Relaxed structures from a DFT study of O2 adsorbed on amorphous HfO2 with 6.7 F per nm²

They can include metastable forms and reference structures, such as a clean host or a free molecule. Learned potentials proposed many of the starting structures, and made any amorphous part.

A slab (F8H6Hf28O57, net moment 2 μB), relaxed in r2SCAN+rVV10 with the first 49 atoms held:
99
Lattice="11.0452 0 0 -0.3012 10.8186 0 0 0 30" pbc="T T F"
H 3.936 6.808 5
O 4.146 7.473 5.655
H 0.503 1.544 6.021
H 2.618 3.776 6.006
O 1.034 0.885 6.479
O 1.971 3.436 6.627
H 6.892 8.544 6.691
O 1.544 9.102 6.869
O 9.528 8.735 7.066
Hf 3.057 7.979 7.209
H 4.377 10.627 7.22
O 2.018 6.307 7.3
O 4.565 9.685 7.311
O 6.901 8.257 7.61
Hf -0.088 9.996 7.559
O 10.165 4.413 7.75
Hf 2.333 1.742 7.914
O 4.261 1.958 7.916
Hf 1.026 4.792 7.981
H 6.879 6.044 7.958
O 9.872 0.572 8.287
O 6.962 5.309 8.578
O 7.571 2.533 8.751
Hf 8.725 8.243 8.782
O 1.72 0.124 8.932
Hf 5.617 9.168 9.042
O 1.548 3.061 9.13
Hf 8.717 4.309 9.109
O 3.958 7.954 9.117
Hf 5.618 2.347 9.356
O 9.403 6.454 9.389
O 10.53 9.066 9.431
O 5.564 0.263 9.567
Hf 8.797 1.012 9.78
O 7.66 9.826 9.836
O 0.983 5.385 9.872
O 5.046 4.194 9.951
O 6.887 7.56 9.973
O 9.74 2.813 10.215
Hf 6.206 5.764 10.69
O 1.466 8.172 10.661
Hf 0.733 10.249 10.7
Hf -0.152 6.857 10.828
Hf 0.517 3.438 10.92
O 7.726 4.499 10.956
O 4.279 2.079 11.061
O 6.846 1.814 11.203
Hf 3.387 7.977 11.179
O 5.192 9.052 11.168
O 9.953 0.182 11.26
O 0.979 1.497 11.354
O 4.181 6.146 11.361
O 10.298 5.041 11.612
O 2.767 10.192 11.584
Hf 5.164 0.323 11.651
Hf 7.389 8.707 11.75
Hf 4.038 3.959 11.816
O 9.405 8.12 11.824
O 2.05 4.094 12.189
O 6.865 6.836 12.388
O 6.703 10.458 12.533
Hf 7.391 3.184 12.601
O 5.777 4.403 12.656
O 0.409 9.892 12.733
O 0.404 6.851 12.934
Hf 10.735 1.06 12.993
O 2.975 8.086 13.235
O 8.799 1.776 13.306
O -0.042 3.14 13.254
O 4.439 0.122 13.547
O 3.8 2.727 13.54
Hf 10.305 5.127 13.599
O 8.318 4.728 13.756
Hf 10.121 8.613 13.777
Hf 2.224 10.107 13.755
O 7.862 8.657 13.93
O 1.532 1.174 14.033
O 6.413 1.921 13.984
Hf 1.922 3.297 14.128
Hf 7.785 0.256 14.2
Hf 7.494 6.595 14.244
O 3.317 5.158 14.378
Hf 1.911 6.851 14.405
O 9.508 10.518 14.354
O 9.488 6.814 14.623
O 0.855 5.019 14.846
F 5.481 7.11 14.765
Hf 4.635 1.6 14.918
O 0.955 8.606 14.866
F 3.35 0.013 15.64
F 6.369 0.163 15.703
F 5.229 3.508 15.792
Hf 4.642 5.486 15.778
F 2.88 2.634 15.868
F 6.784 5.55 15.915
F 3.183 7.05 16.047
O 9.549 2.664 16.23
O 8.629 1.89 16.295
F 4.23 5.274 17.613

A slab (F8H6Hf28O57, net moment 2 μB), relaxed in r2SCAN+rVV10 with the first 49 atoms held:
99
Lattice="11.0452 0 0 -0.3012 10.8186 0 0 0 30" pbc="T T F"
H 3.936 6.808 5
O 4.146 7.473 5.655
H 0.503 1.544 6.021
H 2.618 3.776 6.006
O 1.034 0.885 6.479
O 1.971 3.436 6.627
H 6.892 8.544 6.691
O 1.544 9.102 6.869
O 9.528 8.735 7.066
Hf 3.057 7.979 7.209
H 4.377 10.627 7.22
O 2.018 6.307 7.3
O 4.565 9.685 7.311
O 6.901 8.257 7.61
Hf -0.088 9.996 7.559
O 10.165 4.413 7.75
Hf 2.333 1.742 7.914
O 4.261 1.958 7.916
Hf 1.026 4.792 7.981
H 6.879 6.044 7.958
O 9.872 0.572 8.287
O 6.962 5.309 8.578
O 7.571 2.533 8.751
Hf 8.725 8.243 8.782
O 1.72 0.124 8.932
Hf 5.617 9.168 9.042
O 1.548 3.061 9.13
Hf 8.717 4.309 9.109
O 3.958 7.954 9.117
Hf 5.618 2.347 9.356
O 9.403 6.454 9.389
O 10.53 9.066 9.431
O 5.564 0.263 9.567
Hf 8.797 1.012 9.78
O 7.66 9.826 9.836
O 0.983 5.385 9.872
O 5.046 4.194 9.951
O 6.887 7.56 9.973
O 9.74 2.813 10.215
Hf 6.206 5.764 10.69
O 1.466 8.172 10.661
Hf 0.733 10.249 10.7
Hf -0.152 6.857 10.828
Hf 0.517 3.438 10.92
O 7.726 4.499 10.956
O 4.279 2.079 11.061
O 6.846 1.814 11.203
Hf 3.387 7.977 11.179
O 5.192 9.052 11.168
O 9.942 0.186 11.271
O 0.974 1.496 11.354
O 4.182 6.145 11.361
O 10.298 5.041 11.611
O 2.767 10.193 11.584
Hf 5.16 0.322 11.651
Hf 7.39 8.705 11.743
Hf 4.036 3.96 11.814
O 9.408 8.118 11.817
O 2.05 4.094 12.187
O 6.863 6.836 12.393
O 6.703 10.461 12.512
Hf 7.389 3.179 12.61
O 5.774 4.394 12.659
O 0.41 9.894 12.731
O 0.402 6.854 12.933
Hf 10.733 1.062 13.001
O 2.975 8.085 13.233
O 8.798 1.779 13.341
O -0.044 3.143 13.253
O 3.794 2.722 13.538
O 4.445 0.109 13.553
Hf 10.299 5.131 13.596
O 8.312 4.741 13.749
Hf 10.124 8.615 13.77
Hf 2.224 10.106 13.757
O 7.863 8.675 13.903
O 1.534 1.174 14.03
O 6.405 1.903 13.985
Hf 1.915 3.302 14.128
Hf 7.789 0.225 14.184
Hf 7.493 6.606 14.252
O 3.311 5.154 14.374
Hf 1.909 6.851 14.404
O 9.515 10.515 14.361
O 9.485 6.825 14.622
O 0.849 5.024 14.844
F 5.473 7.106 14.764
Hf 4.628 1.605 14.911
O 0.959 8.609 14.864
F 3.355 0.019 15.644
F 6.45 0.145 15.73
F 5.209 3.496 15.8
Hf 4.637 5.48 15.775
F 2.863 2.641 15.866
F 6.768 5.507 15.882
F 3.18 7.045 16.047
O 7.382 8.188 16.781
O 6.364 8.133 17.423
F 4.249 5.289 17.619

A slab (F8H6Hf28O57, net moment 2 μB), relaxed in r2SCAN+rVV10 with the first 49 atoms held:
99
Lattice="11.0452 0 0 -0.3012 10.8186 0 0 0 30" pbc="T T F"
H 3.936 6.808 5
O 4.146 7.473 5.655
H 0.503 1.544 6.021
H 2.618 3.776 6.006
O 1.034 0.885 6.479
O 1.971 3.436 6.627
H 6.892 8.544 6.691
O 1.544 9.102 6.869
O 9.528 8.735 7.066
Hf 3.057 7.979 7.209
H 4.377 10.627 7.22
O 2.018 6.307 7.3
O 4.565 9.685 7.311
O 6.901 8.257 7.61
Hf -0.088 9.996 7.559
O 10.165 4.413 7.75
Hf 2.333 1.742 7.914
O 4.261 1.958 7.916
Hf 1.026 4.792 7.981
H 6.879 6.044 7.958
O 9.872 0.572 8.287
O 6.962 5.309 8.578
O 7.571 2.533 8.751
Hf 8.725 8.243 8.782
O 1.72 0.124 8.932
Hf 5.617 9.168 9.042
O 1.548 3.061 9.13
Hf 8.717 4.309 9.109
O 3.958 7.954 9.117
Hf 5.618 2.347 9.356
O 9.403 6.454 9.389
O 10.53 9.066 9.431
O 5.564 0.263 9.567
Hf 8.797 1.012 9.78
O 7.66 9.826 9.836
O 0.983 5.385 9.872
O 5.046 4.194 9.951
O 6.887 7.56 9.973
O 9.74 2.813 10.215
Hf 6.206 5.764 10.69
O 1.466 8.172 10.661
Hf 0.733 10.249 10.7
Hf -0.152 6.857 10.828
Hf 0.517 3.438 10.92
O 7.726 4.499 10.956
O 4.279 2.079 11.061
O 6.846 1.814 11.203
Hf 3.387 7.977 11.179
O 5.192 9.052 11.168
O 9.953 0.183 11.26
O 0.978 1.498 11.355
O 4.181 6.146 11.36
O 10.298 5.04 11.612
O 2.767 10.191 11.583
Hf 5.164 0.323 11.65
Hf 4.037 3.959 11.816
O 9.404 8.119 11.823
Hf 7.388 8.708 11.75
O 2.05 4.094 12.189
O 6.864 6.836 12.388
O 6.702 10.459 12.536
Hf 7.391 3.184 12.602
O 5.777 4.403 12.656
O 0.41 9.892 12.733
O 0.404 6.851 12.933
Hf 10.735 1.059 12.995
O 2.975 8.086 13.235
O 8.798 1.776 13.305
O -0.043 3.14 13.259
O 4.437 0.126 13.545
O 3.801 2.729 13.54
Hf 10.306 5.128 13.597
O 8.318 4.728 13.756
Hf 10.121 8.611 13.776
Hf 2.224 10.107 13.755
O 7.86 8.655 13.93
O 1.534 1.174 14.031
O 6.417 1.925 13.993
Hf 1.922 3.297 14.129
Hf 7.786 0.256 14.203
Hf 7.493 6.595 14.243
O 9.508 10.514 14.35
O 3.317 5.158 14.38
Hf 1.911 6.852 14.405
O 9.487 6.814 14.623
O 0.854 5.021 14.846
F 5.48 7.11 14.767
Hf 4.634 1.6 14.918
O 0.954 8.605 14.866
F 3.35 0.011 15.639
F 6.356 0.159 15.699
F 5.225 3.508 15.798
Hf 4.641 5.487 15.78
F 2.878 2.632 15.867
F 6.783 5.548 15.914
F 3.183 7.051 16.049
O 8.691 1.787 16.277
O 8.255 2.889 16.503
F 4.233 5.278 17.617

A slab (F8H6Hf28O57, net moment 2 μB), relaxed in r2SCAN+rVV10 with the first 49 atoms held:
99
Lattice="11.0452 0 0 -0.3012 10.8186 0 0 0 30" pbc="T T F"
H 3.936 6.808 5
O 4.146 7.473 5.655
H 0.503 1.544 6.021
H 2.618 3.776 6.006
O 1.034 0.885 6.479
O 1.971 3.436 6.627
H 6.892 8.544 6.691
O 1.544 9.102 6.869
O 9.528 8.735 7.066
Hf 3.057 7.979 7.209
H 4.377 10.627 7.22
O 2.018 6.307 7.3
O 4.565 9.685 7.311
O 6.901 8.257 7.61
Hf -0.088 9.996 7.559
O 10.165 4.413 7.75
Hf 2.333 1.742 7.914
O 4.261 1.958 7.916
Hf 1.026 4.792 7.981
H 6.879 6.044 7.958
O 9.872 0.572 8.287
O 6.962 5.309 8.578
O 7.571 2.533 8.751
Hf 8.725 8.243 8.782
O 1.72 0.124 8.932
Hf 5.617 9.168 9.042
O 1.548 3.061 9.13
Hf 8.717 4.309 9.109
O 3.958 7.954 9.117
Hf 5.618 2.347 9.356
O 9.403 6.454 9.389
O 10.53 9.066 9.431
O 5.564 0.263 9.567
Hf 8.797 1.012 9.78
O 7.66 9.826 9.836
O 0.983 5.385 9.872
O 5.046 4.194 9.951
O 6.887 7.56 9.973
O 9.74 2.813 10.215
Hf 6.206 5.764 10.69
O 1.466 8.172 10.661
Hf 0.733 10.249 10.7
Hf -0.152 6.857 10.828
Hf 0.517 3.438 10.92
O 7.726 4.499 10.956
O 4.279 2.079 11.061
O 6.846 1.814 11.203
Hf 3.387 7.977 11.179
O 5.192 9.052 11.168
O 9.953 0.183 11.26
O 0.978 1.498 11.355
O 4.181 6.146 11.361
O 10.298 5.04 11.612
O 2.768 10.191 11.583
Hf 5.164 0.323 11.651
Hf 4.037 3.959 11.816
O 9.404 8.12 11.823
Hf 7.388 8.708 11.75
O 2.05 4.094 12.189
O 6.864 6.836 12.388
O 6.702 10.459 12.535
Hf 7.391 3.184 12.602
O 5.777 4.403 12.656
O 0.41 9.892 12.733
O 0.404 6.851 12.933
Hf 10.735 1.059 12.995
O 2.975 8.086 13.235
O 8.798 1.776 13.306
O -0.043 3.14 13.259
O 4.438 0.125 13.545
O 3.801 2.728 13.54
Hf 10.305 5.128 13.597
O 8.318 4.728 13.756
Hf 10.121 8.611 13.776
Hf 2.224 10.107 13.755
O 7.86 8.655 13.93
O 1.534 1.174 14.031
O 6.417 1.924 13.992
Hf 1.922 3.297 14.129
Hf 7.786 0.256 14.203
Hf 7.492 6.595 14.244
O 9.508 10.514 14.35
O 3.317 5.158 14.379
Hf 1.911 6.852 14.405
O 9.487 6.814 14.623
O 0.854 5.021 14.846
F 5.479 7.109 14.764
Hf 4.634 1.6 14.918
O 0.955 8.605 14.866
F 3.35 0.012 15.639
F 6.358 0.159 15.7
F 5.227 3.508 15.796
Hf 4.64 5.487 15.78
F 2.879 2.634 15.868
F 6.783 5.551 15.916
F 3.182 7.05 16.049
O 8.695 1.789 16.28
O 8.258 2.89 16.506
F 4.232 5.276 17.616

A slab (F8H6Hf28O57, net moment 2 μB), relaxed in r2SCAN+rVV10 with the first 49 atoms held:
99
Lattice="11.0452 0 0 -0.3012 10.8186 0 0 0 30" pbc="T T F"
H 3.936 6.808 5
O 4.146 7.473 5.655
H 0.503 1.544 6.021
H 2.618 3.776 6.006
O 1.034 0.885 6.479
O 1.971 3.436 6.627
H 6.892 8.544 6.691
O 1.544 9.102 6.869
O 9.528 8.735 7.066
Hf 3.057 7.979 7.209
H 4.377 10.627 7.22
O 2.018 6.307 7.3
O 4.565 9.685 7.311
O 6.901 8.257 7.61
Hf -0.088 9.996 7.559
O 10.165 4.413 7.75
Hf 2.333 1.742 7.914
O 4.261 1.958 7.916
Hf 1.026 4.792 7.981
H 6.879 6.044 7.958
O 9.872 0.572 8.287
O 6.962 5.309 8.578
O 7.571 2.533 8.751
Hf 8.725 8.243 8.782
O 1.72 0.124 8.932
Hf 5.617 9.168 9.042
O 1.548 3.061 9.13
Hf 8.717 4.309 9.109
O 3.958 7.954 9.117
Hf 5.618 2.347 9.356
O 9.403 6.454 9.389
O 10.53 9.066 9.431
O 5.564 0.263 9.567
Hf 8.797 1.012 9.78
O 7.66 9.826 9.836
O 0.983 5.385 9.872
O 5.046 4.194 9.951
O 6.887 7.56 9.973
O 9.74 2.813 10.215
Hf 6.206 5.764 10.69
O 1.466 8.172 10.661
Hf 0.733 10.249 10.7
Hf -0.152 6.857 10.828
Hf 0.517 3.438 10.92
O 7.726 4.499 10.956
O 4.279 2.079 11.061
O 6.846 1.814 11.203
Hf 3.387 7.977 11.179
O 5.192 9.052 11.168
O 9.945 0.187 11.269
O 0.975 1.497 11.355
O 4.181 6.146 11.361
O 10.297 5.042 11.612
O 2.768 10.195 11.585
Hf 5.16 0.323 11.651
Hf 7.391 8.704 11.743
Hf 4.037 3.96 11.812
O 9.406 8.123 11.822
O 2.05 4.099 12.191
O 6.875 6.832 12.38
O 6.703 10.458 12.516
Hf 7.389 3.18 12.608
O 5.776 4.397 12.652
O 0.41 9.895 12.733
O 0.401 6.854 12.934
Hf 10.734 1.062 13.001
O 2.97 8.088 13.233
O 8.799 1.779 13.34
O -0.043 3.143 13.254
O 3.795 2.73 13.538
O 4.443 0.119 13.553
Hf 10.298 5.13 13.598
O 8.31 4.732 13.757
Hf 10.122 8.612 13.776
Hf 2.224 10.109 13.758
O 7.852 8.664 13.926
O 1.534 1.176 14.034
O 6.406 1.908 13.982
Hf 1.918 3.304 14.132
Hf 7.785 0.23 14.186
Hf 7.484 6.596 14.242
O 3.312 5.161 14.395
Hf 1.908 6.853 14.403
O 9.51 10.513 14.358
O 9.481 6.82 14.619
F 5.454 7.082 14.693
O 0.848 5.025 14.843
Hf 4.632 1.613 14.913
O 0.954 8.609 14.866
F 3.36 0.018 15.646
F 6.441 0.161 15.731
F 5.228 3.525 15.78
Hf 4.63 5.501 15.798
F 2.879 2.638 15.866
F 6.77 5.581 15.927
F 3.175 7.071 16.048
O 5.643 7.885 17.413
F 4.151 5.232 17.61
O 4.919 8.821 17.638
